Relaxed crystal structures

Ge2VO6 (C2/c), relaxed in HSE06:
{"group": "C2/c", "cell": {"a": 9.97, "b": 8.818, "c": 5.526, "beta": 110.72}, "sites": [["Ge", "8f", 0.204, 0.0876, 0.2679], ["V", "4e", 0, 0.3977, 0.25], ["O", "8f", 0.107, 0.4322, 0.6123], ["O", "8f", 0.1343, 0.0221, 0.9537], ["O", "8f", 0.1431, 0.2746, 0.2443]]}

ZnNiGe2O6 (C2/c), relaxed in HSE06:
{"group": "C2/c", "cell": {"a": 9.727, "b": 9.017, "c": 5.191, "beta": 103.12}, "sites": [["Zn", "4e", 0, 0.2385, 0.25], ["Ni", "4e", 0, 0.5923, 0.25], ["Ge", "8f", 0.2, 0.0929, 0.7813], ["O", "8f", 0.1157, 0.4126, 0.1323], ["O", "8f", 0.1168, 0.2452, 0.6172], ["O", "8f", 0.1416, 0.0656, 0.0798]]}

Mn2Ge3O8 (C2/m), relaxed in HSE06:
{"group": "C2/m", "cell": {"a": 10.46, "b": 5.76, "c": 4.875, "beta": 108.86}, "sites": [["Mn", "4i", 0.2814, 0, 0.8487], ["Ge", "2a", 0, 0, 0], ["Ge", "4h", 0, 0.2624, 0.5], ["O", "4i", 0.0998, 0, 0.402], ["O", "4i", 0.3945, 0, 0.5653], ["O", "8j", 0.1067, 0.2233, 0.8903]]}

Fe2Ge3O8 (C2/m), relaxed in HSE06:
{"group": "C2/m", "cell": {"a": 10.079, "b": 5.719, "c": 4.898, "beta": 103.15}, "sites": [["Fe", "4i", 0.2868, 0, 0.8804], ["Ge", "2a", 0, 0, 0], ["Ge", "4h", 0, 0.2579, 0.5], ["O", "4i", 0.0979, 0, 0.3734], ["O", "4i", 0.397, 0, 0.5958], ["O", "8j", 0.1104, 0.2243, 0.869]]}

Fe2Ge3O8 (P63mc), relaxed in HSE06:
{"group": "P6_3mc", "cell": {"a": 5.756, "c": 9.594}, "sites": [["Fe", "2b", "1/3", "2/3", 0.935], ["Fe", "2b", "1/3", "2/3", 0.5387], ["Ge", "6c", 0.1626, 0.8374, 0.2553], ["O", "2a", 0, 0, 0.3616], ["O", "2b", "1/3", "2/3", 0.1483], ["O", "6c", 0.48, 0.52, 0.3665], ["O", "6c", 0.1594, 0.8406, 0.6584]]}

ZnNiGe2O6 (R3), relaxed in HSE06:
{"group": "R3", "cell": {"a": 4.942, "c": 13.798}, "sites": [["Zn", "3a", 0, 0, 0.366], ["Ni", "3a", 0, 0, 0.643], ["Ge", "3a", 0, 0, 0.1555], ["Ge", "3a", 0, 0, 0.8454], ["O", "9b", 0.3168, 0.0211, 0.2409], ["O", "9b", 0.6833, 0.9702, 0.7551]]}
